Relaxed crystal structures

PbMg15Nb32O96 (C2), relaxed in r2SCAN:
{"group": "C2", "cell": {"a": 20.188, "b": 11.481, "c": 17.482, "beta": 125.07}, "sites": [["Pb", "2a", 0, 0, 0], ["Mg", "2a", 0, 0.4847, 0], ["Mg", "2b", 0, 0.2356, 0.5], ["Mg", "2b", 0, 0.7371, 0.5], ["Mg", "4c", 0.125, 0.0725, 0.4992], ["Mg", "4c", 0.1257, 0.3179, 0.0011], ["Mg", "4c", 0.1258, 0.5722, 0.5009], ["Mg", "4c", 0.127, 0.8146, 0.9997], ["Mg", "4c", 0.2498, 0.7372, 0.4998], ["Mg", "4c", 0.2495, 0.9869, 0.9996], ["Nb", "4c", 0.0432, 0.063, 0.8352], ["Nb", "4c", 0.0447, 0.5594, 0.8404], ["Nb", "4c", 0.0464, 0.8127, 0.3415], ["Nb", "4c", 0.0467, 0.3129, 0.3411], ["Nb", "4c", 0.0759, 0.4936, 0.6558], ["Nb", "4c", 0.0785, 0.9971, 0.6577], ["Nb", "4c", 0.0818, 0.7389, 0.1638], ["Nb", "4c", 0.0841, 0.2486, 0.1635], ["Nb", "4c", 0.1667, 0.7479, 0.837], ["Nb", "4c", 0.1691, 0.2458, 0.8394], ["Nb", "4c", 0.1723, 0.4957, 0.3425], ["Nb", "4c", 0.1716, 0.995, 0.3409], ["Nb", "4c", 0.2019, 0.8146, 0.6563], ["Nb", "4c", 0.2043, 0.3109, 0.6598], ["Nb", "4c", 0.2067, 0.5597, 0.161], ["Nb", "4c", 0.2157, 0.0608, 0.1671], ["O", "4c", 0.001, 0.0972, 0.4214], ["O", "4c", 0.0024, 0.351, 0.5947], ["O", "4c", 0.0016, 0.5957, 0.4223], ["O", "4c", 0.0026, 0.8515, 0.5949], ["O", "4c", 0.0284, 0.2001, 0.9049], ["O", "4c", 0.0313, 0.7016, 0.9032], ["O", "4c", 0.0383, 0.4661, 0.7427], ["O", "4c", 0.0381, 0.9674, 0.7403], ["O", "4c", 0.0444, 0.2183, 0.7547], ["O", "4c", 0.0437, 0.7177, 0.7549], ["O", "4c", 0.0456, 0.458, 0.92], ["O", "4c", 0.0503, 0.9486, 0.9093], ["O", "4c", 0.0804, 0.3466, 0.0805], ["O", "4c", 0.0811, 0.0898, 0.2456], ["O", "4c", 0.0805, 0.5886, 0.2449], ["O", "4c", 0.0855, 0.8306, 0.0828], ["O", "4c", 0.0868, 0.342, 0.2582], ["O", "4c", 0.0871, 0.8395, 0.257], ["O", "4c", 0.0949, 0.5951, 0.0985], ["O", "4c", 0.1082, 0.1133, 0.1108], ["O", "4c", 0.1221, 0.457, 0.4049], ["O", "4c", 0.1223, 0.9565, 0.4041], ["O", "4c", 0.1243, 0.2128, 0.5788], ["O", "4c", 0.1236, 0.7125, 0.5776], ["O", "4c", 0.1253, 0.7122, 0.4209], ["O", "4c", 0.1255, 0.2126, 0.4209], ["O", "4c", 0.1272, 0.4567, 0.5953], ["O", "4c", 0.1267, 0.959, 0.5934], ["O", "4c", 0.156, 0.1023, 0.9022], ["O", "4c", 0.1559, 0.6003, 0.9024], ["O", "4c", 0.1628, 0.8429, 0.742], ["O", "4c", 0.1646, 0.3419, 0.7442], ["O", "4c", 0.1653, 0.5929, 0.752], ["O", "4c", 0.1687, 0.091, 0.7541], ["O", "4c", 0.1702, 0.3449, 0.9203], ["O", "4c", 0.1732, 0.844, 0.9222], ["O", "4c", 0.2043, 0.9619, 0.0798], ["O", "4c", 0.2052, 0.4605, 0.0799], ["O", "4c", 0.2068, 0.7134, 0.2471], ["O", "4c", 0.2091, 0.2219, 0.2515], ["O", "4c", 0.2121, 0.4667, 0.2582], ["O", "4c", 0.2129, 0.9661, 0.2579], ["O", "4c", 0.2194, 0.7042, 0.0975], ["O", "4c", 0.2219, 0.2063, 0.0999], ["O", "4c", 0.2475, 0.8511, 0.4044], ["O", "4c", 0.2482, 0.3539, 0.407], ["O", "4c", 0.2495, 0.0972, 0.5783], ["O", "4c", 0.2499, 0.5957, 0.579]]}

Mg16Nb31SbO96 (P1), relaxed in r2SCAN:
{"group": "P1", "cell": {"a": 11.577, "b": 15.308, "c": 11.426, "alpha": 111.77, "beta": 60.36, "gamma": 100.6}, "sites": [["Mg", "1a", 0.375, 0, 0.3952], ["Mg", "1a", 0.1261, -0.0042, 0.8565], ["Mg", "1a", 0.1249, 0.4986, 0.8527], ["Mg", "1a", 0.3761, 0.4986, 0.8925], ["Mg", "1a", 0.3712, -0.0036, 0.8961], ["Mg", "1a", 0.1255, -0.0007, 0.3529], ["Mg", "1a", 0.1253, 0.4989, 0.3534], ["Mg", "1a", 0.3752, 0.4991, 0.3935], ["Mg", "1a", 0.8758, -0.0016, 0.144], ["Mg", "1a", 0.6244, 0.0007, 0.6059], ["Mg", "1a", 0.6259, 0.4989, 0.602], ["Mg", "1a", 0.8758, 0.4992, 0.6434], ["Mg", "1a", 0.8754, -0.0004, 0.6442], ["Mg", "1a", 0.6263, -0.0001, 0.1035], ["Mg", "1a", 0.6253, 0.4989, 0.1029], ["Mg", "1a", 0.8752, 0.4989, 0.1429], ["Sb", "1a", 0.1279, 0.8357, 0.0184], ["Nb", "1a", 0.3737, 0.1587, 0.7346], ["Nb", "1a", 0.377, 0.6575, 0.7288], ["Nb", "1a", 0.1245, 0.3396, 0.0148], ["Nb", "1a", 0.3745, 0.3394, 0.5737], ["Nb", "1a", 0.1277, 0.6582, 0.1721], ["Nb", "1a", 0.1243, 0.1585, 0.6751], ["Nb", "1a", 0.381, 0.8393, 0.0717], ["Nb", "1a", 0.1262, 0.8397, 0.5131], ["Nb", "1a", 0.374, 0.1592, 0.2339], ["Nb", "1a", 0.376, 0.6591, 0.2327], ["Nb", "1a", 0.1244, 0.3396, 0.5152], ["Nb", "1a", 0.3743, 0.3394, 0.0738], ["Nb", "1a", 0.1259, 0.6595, 0.6737], ["Nb", "1a", 0.1241, 0.1589, 0.1749], ["Nb", "1a", 0.3752, 0.8404, 0.5752], ["Nb", "1a", 0.6269, 0.8392, 0.7624], ["Nb", "1a", 0.8742, 0.1592, 0.4838], ["Nb", "1a", 0.8767, 0.6597, 0.4816], ["Nb", "1a", 0.6243, 0.3394, 0.7648], ["Nb", "1a", 0.8743, 0.3396, 0.3236], ["Nb", "1a", 0.6274, 0.6574, 0.9226], ["Nb", "1a", 0.6243, 0.1589, 0.425], ["Nb", "1a", 0.8763, 0.8395, 0.8224], ["Nb", "1a", 0.6243, 0.839, 0.2639], ["Nb", "1a", 0.8751, 0.1586, 0.9833], ["Nb", "1a", 0.8765, 0.6603, 0.9835], ["Nb", "1a", 0.6245, 0.3393, 0.2643], ["Nb", "1a", 0.8739, 0.3391, 0.8238], ["Nb", "1a", 0.6277, 0.6595, 0.4219], ["Nb", "1a", 0.6239, 0.1583, 0.9249], ["Nb", "1a", 0.8739, 0.8428, 0.3243], ["O", "1a", 0.207, 0.918, 0.9103], ["O", "1a", 0.2953, 0.0779, 0.8335], ["O", "1a", 0.4558, 0.5785, 0.752], ["O", "1a", 0.0456, 0.4201, 0.9939], ["O", "1a", 0.2956, 0.4199, 0.7535], ["O", "1a", 0.2058, 0.5783, 0.9927], ["O", "1a", 0.0459, 0.0784, 0.5736], ["O", "1a", 0.456, 0.9206, 0.1752], ["O", "1a", 0.466, 0.903, 0.9161], ["O", "1a", 0.0363, 0.0945, 0.832], ["O", "1a", 0.2153, 0.5941, 0.741], ["O", "1a", 0.2861, 0.4036, 0.005], ["O", "1a", 0.0356, 0.4033, 0.7356], ["O", "1a", 0.4647, 0.5947, 0.0112], ["O", "1a", 0.2862, 0.0951, 0.6016], ["O", "1a", 0.2168, 0.9034, 0.1441], ["O", "1a", 0.2903, 0.7544, 0.9174], ["O", "1a", 0.2103, 0.2435, 0.8286], ["O", "1a", 0.0398, 0.7438, 0.9117], ["O", "1a", 0.4603, 0.2548, 0.8344], ["O", "1a", 0.2102, 0.2549, 0.5844], ["O", "1a", 0.291, 0.7435, 0.1623], ["O", "1a", 0.4604, 0.2437, 0.5786], ["O", "1a", 0.045, 0.7568, 0.1609], ["O", "1a", 0.2058, 0.9199, 0.4129], ["O", "1a", 0.2954, 0.0785, 0.3334], ["O", "1a", 0.4552, 0.5787, 0.2529], ["O", "1a", 0.0456, 0.4202, 0.4943], ["O", "1a", 0.2956, 0.4202, 0.2535], ["O", "1a", 0.2047, 0.5787, 0.4938], ["O", "1a", 0.0446, 0.0792, 0.0747], ["O", "1a", 0.4568, 0.9201, 0.6729], ["O", "1a", 0.4638, 0.9034, 0.4165], ["O", "1a", 0.0358, 0.0953, 0.3322], ["O", "1a", 0.2143, 0.5949, 0.2408], ["O", "1a", 0.2859, 0.4036, 0.5054], ["O", "1a", 0.036, 0.4037, 0.2353], ["O", "1a", 0.4657, 0.5949, 0.5104], ["O", "1a", 0.2858, 0.0956, 0.1022], ["O", "1a", 0.2146, 0.9034, 0.6447], ["O", "1a", 0.2898, 0.7544, 0.4183], ["O", "1a", 0.2103, 0.2439, 0.3289], ["O", "1a", 0.0407, 0.7439, 0.4108], ["O", "1a", 0.4602, 0.255, 0.3343], ["O", "1a", 0.2104, 0.2552, 0.0841], ["O", "1a", 0.2912, 0.7422, 0.6613], ["O", "1a", 0.4604, 0.2437, 0.0787], ["O", "1a", 0.0402, 0.7548, 0.6674], ["O", "1a", 0.7059, 0.9198, 0.6629], ["O", "1a", 0.7951, 0.079, 0.5842], ["O", "1a", 0.9555, 0.5787, 0.5015], ["O", "1a", 0.5459, 0.4199, 0.7435], ["O", "1a", 0.7959, 0.4201, 0.5033], ["O", "1a", 0.7056, 0.5781, 0.7423], ["O", "1a", 0.5455, 0.0787, 0.324], ["O", "1a", 0.9528, 0.9202, 0.9245], ["O", "1a", 0.9647, 0.9032, 0.665], ["O", "1a", 0.5357, 0.0953, 0.5823], ["O", "1a", 0.7155, 0.5954, 0.4906], ["O", "1a", 0.7859, 0.4034, 0.7553], ["O", "1a", 0.536, 0.4035, 0.4853], ["O", "1a", 0.9644, 0.5958, 0.7624], ["O", "1a", 0.7858, 0.0951, 0.3518], ["O", "1a", 0.7146, 0.9031, 0.8955], ["O", "1a", 0.7902, 0.7546, 0.6681], ["O", "1a", 0.7104, 0.2437, 0.5784], ["O", "1a", 0.541, 0.7436, 0.6622], ["O", "1a", 0.9601, 0.255, 0.5844], ["O", "1a", 0.7103, 0.2551, 0.3342], ["O", "1a", 0.7894, 0.7435, 0.9134], ["O", "1a", 0.9602, 0.2439, 0.3288], ["O", "1a", 0.5398, 0.7544, 0.9188], ["O", "1a", 0.7042, 0.9198, 0.165], ["O", "1a", 0.7954, 0.0786, 0.0839], ["O", "1a", 0.955, 0.5789, 0.003], ["O", "1a", 0.5455, 0.42, 0.2438], ["O", "1a", 0.7954, 0.4198, 0.0035], ["O", "1a", 0.7052, 0.5785, 0.2426], ["O", "1a", 0.5441, 0.0778, 0.8253], ["O", "1a", 0.9552, 0.9203, 0.4245], ["O", "1a", 0.9622, 0.9035, 0.167], ["O", "1a", 0.5358, 0.0952, 0.0824], ["O", "1a", 0.7145, 0.5952, 0.9917], ["O", "1a", 0.7859, 0.4036, 0.2552], ["O", "1a", 0.5359, 0.4035, 0.9853], ["O", "1a", 0.9653, 0.596, 0.2594], ["O", "1a", 0.7858, 0.0948, 0.8517], ["O", "1a", 0.7144, 0.9056, 0.3971], ["O", "1a", 0.7878, 0.7544, 0.1706], ["O", "1a", 0.7106, 0.2435, 0.0784], ["O", "1a", 0.5389, 0.7439, 0.1631], ["O", "1a", 0.9604, 0.2551, 0.0842], ["O", "1a", 0.7101, 0.2547, 0.8341], ["O", "1a", 0.7924, 0.7434, 0.4102], ["O", "1a", 0.9603, 0.2433, 0.8285], ["O", "1a", 0.5404, 0.7556, 0.4192]]}

Mg15SnNb32O96 (C2), relaxed in r2SCAN:
{"group": "C2", "cell": {"a": 20.174, "b": 11.459, "c": 17.469, "beta": 125.09}, "sites": [["Mg", "2a", 0, 0, 0], ["Mg", "2a", 0, 0.499, 0], ["Mg", "2b", 0, 0.748, 0.5], ["Mg", "4c", 0.125, 0.3354, 0.9995], ["Mg", "4c", 0.1254, 0.5813, 0.5007], ["Mg", "4c", 0.1257, 0.835, 0.0007], ["Mg", "4c", 0.1269, 0.0796, 0.5002], ["Mg", "4c", 0.2498, 0.0001, 0.9998], ["Mg", "4c", 0.2496, 0.2501, 0.4998], ["Sn", "2b", 0, 0.2574, 0.5], ["Nb", "4c", 0.0436, 0.3264, 0.3361], ["Nb", "4c", 0.0448, 0.823, 0.3404], ["Nb", "4c", 0.0461, 0.0756, 0.8413], ["Nb", "4c", 0.0467, 0.5756, 0.8407], ["Nb", "4c", 0.0764, 0.757, 0.1564], ["Nb", "4c", 0.0788, 0.26, 0.1584], ["Nb", "4c", 0.0812, 0.0036, 0.663], ["Nb", "4c", 0.0834, 0.5102, 0.6625], ["Nb", "4c", 0.1672, 0.0108, 0.3378], ["Nb", "4c", 0.1692, 0.5092, 0.3395], ["Nb", "4c", 0.1714, 0.2584, 0.841], ["Nb", "4c", 0.1719, 0.7589, 0.8417], ["Nb", "4c", 0.2024, 0.077, 0.157], ["Nb", "4c", 0.2044, 0.5743, 0.1597], ["Nb", "4c", 0.2062, 0.8234, 0.6605], ["Nb", "4c", 0.2141, 0.3246, 0.6664], ["O", "4c", 0.0008, 0.3601, 0.9212], ["O", "4c", 0.0025, 0.6141, 0.095], ["O", "4c", 0.0015, 0.859, 0.922], ["O", "4c", 0.0027, 0.1145, 0.095], ["O", "4c", 0.0292, 0.4641, 0.4053], ["O", "4c", 0.0317, 0.966, 0.4037], ["O", "4c", 0.0385, 0.2298, 0.2412], ["O", "4c", 0.0385, 0.7292, 0.2431], ["O", "4c", 0.044, 0.9804, 0.2552], ["O", "4c", 0.0446, 0.4807, 0.255], ["O", "4c", 0.0456, 0.7219, 0.4202], ["O", "4c", 0.0486, 0.2147, 0.4122], ["O", "4c", 0.0804, 0.6093, 0.5803], ["O", "4c", 0.0803, 0.8528, 0.7444], ["O", "4c", 0.0807, 0.3534, 0.7456], ["O", "4c", 0.0829, 0.0995, 0.5812], ["O", "4c", 0.0864, 0.6047, 0.7575], ["O", "4c", 0.0868, 0.1033, 0.7567], ["O", "4c", 0.0943, 0.8603, 0.5975], ["O", "4c", 0.1046, 0.372, 0.6075], ["O", "4c", 0.1222, 0.2195, 0.9043], ["O", "4c", 0.122, 0.7201, 0.9045], ["O", "4c", 0.1244, 0.4756, 0.079], ["O", "4c", 0.1238, 0.9753, 0.078], ["O", "4c", 0.1253, 0.9751, 0.9208], ["O", "4c", 0.1255, 0.4754, 0.9209], ["O", "4c", 0.1271, 0.2216, 0.0941], ["O", "4c", 0.1273, 0.7197, 0.0953], ["O", "4c", 0.1563, 0.3653, 0.4027], ["O", "4c", 0.1562, 0.8638, 0.4029], ["O", "4c", 0.1631, 0.1058, 0.2425], ["O", "4c", 0.1645, 0.605, 0.2441], ["O", "4c", 0.1659, 0.8558, 0.2526], ["O", "4c", 0.1692, 0.3544, 0.2546], ["O", "4c", 0.1701, 0.6084, 0.4203], ["O", "4c", 0.1723, 0.108, 0.4218], ["O", "4c", 0.2045, 0.2252, 0.5799], ["O", "4c", 0.205, 0.724, 0.5796], ["O", "4c", 0.2061, 0.9777, 0.7461], ["O", "4c", 0.2085, 0.4833, 0.7498], ["O", "4c", 0.2116, 0.7297, 0.7574], ["O", "4c", 0.2126, 0.2293, 0.7579], ["O", "4c", 0.2189, 0.9682, 0.5971], ["O", "4c", 0.2211, 0.4697, 0.5991], ["O", "4c", 0.2474, 0.1141, 0.9045], ["O", "4c", 0.2478, 0.6163, 0.9062], ["O", "4c", 0.2496, 0.3601, 0.0788], ["O", "4c", 0.2498, 0.859, 0.0789]]}

Mg16Nb31VO96 (P1), relaxed in r2SCAN:
{"group": "P1", "cell": {"a": 11.552, "b": 15.316, "c": 11.426, "alpha": 111.99, "beta": 60.38, "gamma": 100.71}, "sites": [["Mg", "1a", 0.375, 0, 0.3952], ["Mg", "1a", 0.123, 0.0002, 0.855], ["Mg", "1a", 0.1259, 0.5007, 0.856], ["Mg", "1a", 0.3754, 0.5007, 0.8969], ["Mg", "1a", 0.3745, -0.0007, 0.8976], ["Mg", "1a", 0.1248, -0.0003, 0.3539], ["Mg", "1a", 0.1252, 0.5006, 0.3564], ["Mg", "1a", 0.3755, 0.5005, 0.3971], ["Mg", "1a", 0.8768, -0.0005, 0.1447], ["Mg", "1a", 0.6257, -0.0003, 0.6051], ["Mg", "1a", 0.6245, 0.5013, 0.6078], ["Mg", "1a", 0.8756, 0.5015, 0.6481], ["Mg", "1a", 0.8755, 0.0002, 0.6453], ["Mg", "1a", 0.6241, -0.0002, 0.106], ["Mg", "1a", 0.6259, 0.5011, 0.1064], ["Mg", "1a", 0.8755, 0.5007, 0.1471], ["V", "1a", 0.1225, 0.8411, 0.0187], ["Nb", "1a", 0.3736, 0.1585, 0.7368], ["Nb", "1a", 0.3742, 0.6631, 0.7408], ["Nb", "1a", 0.1242, 0.3405, 0.0174], ["Nb", "1a", 0.3747, 0.3404, 0.5768], ["Nb", "1a", 0.1267, 0.6603, 0.1755], ["Nb", "1a", 0.1242, 0.1599, 0.6767], ["Nb", "1a", 0.3708, 0.8411, 0.0754], ["Nb", "1a", 0.1265, 0.8409, 0.5164], ["Nb", "1a", 0.3743, 0.16, 0.2361], ["Nb", "1a", 0.3764, 0.6598, 0.2349], ["Nb", "1a", 0.1246, 0.3409, 0.5174], ["Nb", "1a", 0.3742, 0.3408, 0.0768], ["Nb", "1a", 0.1299, 0.6618, 0.6756], ["Nb", "1a", 0.1242, 0.1595, 0.1767], ["Nb", "1a", 0.3776, 0.8409, 0.5735], ["Nb", "1a", 0.6262, 0.8411, 0.767], ["Nb", "1a", 0.8742, 0.16, 0.4861], ["Nb", "1a", 0.8767, 0.6596, 0.4849], ["Nb", "1a", 0.6242, 0.3407, 0.7676], ["Nb", "1a", 0.8741, 0.3409, 0.3271], ["Nb", "1a", 0.6257, 0.6618, 0.9275], ["Nb", "1a", 0.6242, 0.1597, 0.4269], ["Nb", "1a", 0.876, 0.8408, 0.8247], ["Nb", "1a", 0.6278, 0.8412, 0.266], ["Nb", "1a", 0.8736, 0.16, 0.9862], ["Nb", "1a", 0.8784, 0.6608, 0.9848], ["Nb", "1a", 0.6243, 0.3409, 0.2678], ["Nb", "1a", 0.8744, 0.3408, 0.8266], ["Nb", "1a", 0.6243, 0.6594, 0.428], ["Nb", "1a", 0.624, 0.1599, 0.9267], ["Nb", "1a", 0.8783, 0.838, 0.323], ["O", "1a", 0.197, 0.9131, 0.9242], ["O", "1a", 0.2943, 0.0769, 0.8356], ["O", "1a", 0.4543, 0.581, 0.7578], ["O", "1a", 0.0455, 0.4209, 0.9966], ["O", "1a", 0.2955, 0.4209, 0.7568], ["O", "1a", 0.2056, 0.5792, 0.9956], ["O", "1a", 0.0455, 0.0796, 0.5751], ["O", "1a", 0.4524, 0.9211, 0.1752], ["O", "1a", 0.4634, 0.9045, 0.918], ["O", "1a", 0.0354, 0.096, 0.8334], ["O", "1a", 0.2141, 0.5972, 0.7454], ["O", "1a", 0.2862, 0.4044, 0.0081], ["O", "1a", 0.0361, 0.405, 0.7382], ["O", "1a", 0.4655, 0.5959, 0.0149], ["O", "1a", 0.2859, 0.0956, 0.6038], ["O", "1a", 0.21, 0.9028, 0.1472], ["O", "1a", 0.2851, 0.7579, 0.9242], ["O", "1a", 0.2107, 0.244, 0.8309], ["O", "1a", 0.0463, 0.7503, 0.9224], ["O", "1a", 0.4602, 0.2553, 0.8364], ["O", "1a", 0.2105, 0.2559, 0.5863], ["O", "1a", 0.29, 0.7441, 0.166], ["O", "1a", 0.4603, 0.2443, 0.5815], ["O", "1a", 0.0398, 0.7545, 0.1717], ["O", "1a", 0.2049, 0.921, 0.4162], ["O", "1a", 0.2946, 0.0796, 0.3355], ["O", "1a", 0.4555, 0.58, 0.2565], ["O", "1a", 0.0454, 0.4217, 0.4976], ["O", "1a", 0.2953, 0.4211, 0.2571], ["O", "1a", 0.2055, 0.5805, 0.4963], ["O", "1a", 0.0468, 0.078, 0.074], ["O", "1a", 0.4536, 0.921, 0.6785], ["O", "1a", 0.4656, 0.9053, 0.4184], ["O", "1a", 0.0356, 0.0957, 0.3332], ["O", "1a", 0.2149, 0.5958, 0.2449], ["O", "1a", 0.2863, 0.4046, 0.5082], ["O", "1a", 0.0363, 0.4044, 0.2382], ["O", "1a", 0.4636, 0.5963, 0.5155], ["O", "1a", 0.2857, 0.0952, 0.1033], ["O", "1a", 0.2147, 0.9048, 0.6497], ["O", "1a", 0.2908, 0.7565, 0.4218], ["O", "1a", 0.2103, 0.2446, 0.3304], ["O", "1a", 0.0405, 0.7447, 0.4163], ["O", "1a", 0.4604, 0.2559, 0.3369], ["O", "1a", 0.2106, 0.2554, 0.086], ["O", "1a", 0.2925, 0.7451, 0.6648], ["O", "1a", 0.4601, 0.2446, 0.0812], ["O", "1a", 0.0408, 0.7569, 0.6727], ["O", "1a", 0.7049, 0.9211, 0.6665], ["O", "1a", 0.7951, 0.0797, 0.5858], ["O", "1a", 0.9552, 0.5799, 0.5072], ["O", "1a", 0.5453, 0.4212, 0.7471], ["O", "1a", 0.7954, 0.4214, 0.5071], ["O", "1a", 0.7054, 0.5803, 0.7478], ["O", "1a", 0.5449, 0.0794, 0.3258], ["O", "1a", 0.9543, 0.9222, 0.9257], ["O", "1a", 0.9647, 0.905, 0.668], ["O", "1a", 0.5356, 0.0955, 0.5839], ["O", "1a", 0.7143, 0.5963, 0.4955], ["O", "1a", 0.786, 0.4049, 0.7582], ["O", "1a", 0.5363, 0.4047, 0.4885], ["O", "1a", 0.9664, 0.5994, 0.7668], ["O", "1a", 0.7861, 0.0956, 0.353], ["O", "1a", 0.7136, 0.9048, 0.899], ["O", "1a", 0.7903, 0.7563, 0.6719], ["O", "1a", 0.7103, 0.2445, 0.5806], ["O", "1a", 0.5398, 0.7448, 0.6663], ["O", "1a", 0.9605, 0.256, 0.5865], ["O", "1a", 0.7103, 0.2558, 0.3366], ["O", "1a", 0.7909, 0.7458, 0.917], ["O", "1a", 0.9605, 0.2444, 0.3306], ["O", "1a", 0.5389, 0.7556, 0.9213], ["O", "1a", 0.7057, 0.9214, 0.1658], ["O", "1a", 0.7951, 0.0797, 0.0858], ["O", "1a", 0.9558, 0.5802, 0.0065], ["O", "1a", 0.5455, 0.4212, 0.2469], ["O", "1a", 0.7956, 0.4214, 0.0067], ["O", "1a", 0.7052, 0.5798, 0.2473], ["O", "1a", 0.5446, 0.0794, 0.8259], ["O", "1a", 0.9555, 0.921, 0.4248], ["O", "1a", 0.9741, 0.9012, 0.1591], ["O", "1a", 0.5358, 0.096, 0.0835], ["O", "1a", 0.7167, 0.5974, 0.996], ["O", "1a", 0.7864, 0.4046, 0.2582], ["O", "1a", 0.5362, 0.4046, 0.9883], ["O", "1a", 0.9646, 0.5958, 0.2654], ["O", "1a", 0.7857, 0.096, 0.8533], ["O", "1a", 0.7181, 0.9053, 0.3957], ["O", "1a", 0.7926, 0.7576, 0.1712], ["O", "1a", 0.7103, 0.2448, 0.0808], ["O", "1a", 0.5413, 0.745, 0.1659], ["O", "1a", 0.9605, 0.2557, 0.0866], ["O", "1a", 0.7104, 0.2561, 0.8363], ["O", "1a", 0.7906, 0.7452, 0.4167], ["O", "1a", 0.9607, 0.2449, 0.8307], ["O", "1a", 0.5417, 0.7567, 0.4212]]}

Mg15BeNb32O96 (C2), relaxed in r2SCAN:
{"group": "C2", "cell": {"a": 20.076, "b": 11.434, "c": 17.342, "beta": 125.01}, "sites": [["Mg", "2a", 0, 0, 0], ["Mg", "2a", 0, 0.5002, 0], ["Mg", "2b", 0, 0.2498, 0.5], ["Mg", "4c", 0.125, 0.0838, 0.5], ["Mg", "4c", 0.1248, 0.3347, 0.9999], ["Mg", "4c", 0.1253, 0.8344, 0.0007], ["Mg", "4c", 0.1264, 0.5841, 0.5021], ["Mg", "4c", 0.2498, 0.5, 0.9997], ["Mg", "4c", 0.2498, 0.7492, 0.5006], ["Be", "2b", 0, 0.694, 0.5], ["Nb", "4c", 0.0431, 0.8214, 0.3468], ["Nb", "4c", 0.0446, 0.3246, 0.3402], ["Nb", "4c", 0.0458, 0.0729, 0.8394], ["Nb", "4c", 0.0458, 0.5752, 0.8398], ["Nb", "4c", 0.0782, 0.7597, 0.1616], ["Nb", "4c", 0.0788, 0.2589, 0.1597], ["Nb", "4c", 0.0806, 0.5063, 0.6606], ["Nb", "4c", 0.0819, 0.0082, 0.659], ["Nb", "4c", 0.1678, 0.0067, 0.3399], ["Nb", "4c", 0.1687, 0.5098, 0.3404], ["Nb", "4c", 0.1707, 0.2585, 0.8407], ["Nb", "4c", 0.1713, 0.7597, 0.8405], ["Nb", "4c", 0.2028, 0.5768, 0.1586], ["Nb", "4c", 0.2041, 0.0755, 0.16], ["Nb", "4c", 0.2059, 0.3246, 0.6592], ["Nb", "4c", 0.2061, 0.826, 0.66], ["O", "4c", 0.0004, 0.3595, 0.9206], ["O", "4c", 0.0007, 0.8599, 0.9201], ["O", "4c", 0.0032, 0.1142, 0.0962], ["O", "4c", 0.0032, 0.6152, 0.0964], ["O", "4c", 0.0315, 0.9703, 0.4037], ["O", "4c", 0.0319, 0.4701, 0.4045], ["O", "4c", 0.0393, 0.2284, 0.2448], ["O", "4c", 0.0388, 0.7273, 0.4294], ["O", "4c", 0.0387, 0.7292, 0.2474], ["O", "4c", 0.0445, 0.9774, 0.256], ["O", "4c", 0.0453, 0.2246, 0.4209], ["O", "4c", 0.0447, 0.4788, 0.2558], ["O", "4c", 0.0754, 0.6097, 0.5753], ["O", "4c", 0.0801, 0.1113, 0.5793], ["O", "4c", 0.0799, 0.3555, 0.7434], ["O", "4c", 0.0798, 0.8533, 0.7434], ["O", "4c", 0.0853, 0.6043, 0.7544], ["O", "4c", 0.0867, 0.1043, 0.7567], ["O", "4c", 0.093, 0.3648, 0.595], ["O", "4c", 0.0969, 0.8692, 0.5995], ["O", "4c", 0.1216, 0.2198, 0.9044], ["O", "4c", 0.1219, 0.7194, 0.904], ["O", "4c", 0.1239, 0.4756, 0.0784], ["O", "4c", 0.1253, 0.4747, 0.92], ["O", "4c", 0.1248, 0.9751, 0.0797], ["O", "4c", 0.1259, 0.9741, 0.9209], ["O", "4c", 0.1273, 0.7214, 0.0968], ["O", "4c", 0.1283, 0.2193, 0.096], ["O", "4c", 0.1548, 0.8624, 0.4058], ["O", "4c", 0.157, 0.3644, 0.4046], ["O", "4c", 0.1643, 0.1036, 0.2451], ["O", "4c", 0.1635, 0.6053, 0.2445], ["O", "4c", 0.1675, 0.611, 0.4199], ["O", "4c", 0.1689, 0.3551, 0.2552], ["O", "4c", 0.1704, 0.1083, 0.4211], ["O", "4c", 0.17, 0.8541, 0.2571], ["O", "4c", 0.2042, 0.4804, 0.7429], ["O", "4c", 0.2045, 0.7239, 0.5794], ["O", "4c", 0.2053, 0.2237, 0.5791], ["O", "4c", 0.2069, 0.982, 0.7464], ["O", "4c", 0.2109, 0.2304, 0.7556], ["O", "4c", 0.2109, 0.7292, 0.7559], ["O", "4c", 0.2188, 0.4684, 0.5954], ["O", "4c", 0.2191, 0.9705, 0.5957], ["O", "4c", 0.2464, 0.6145, 0.9038], ["O", "4c", 0.248, 0.1162, 0.9055], ["O", "4c", 0.2493, 0.3599, 0.0792], ["O", "4c", 0.2499, 0.8596, 0.0799]]}
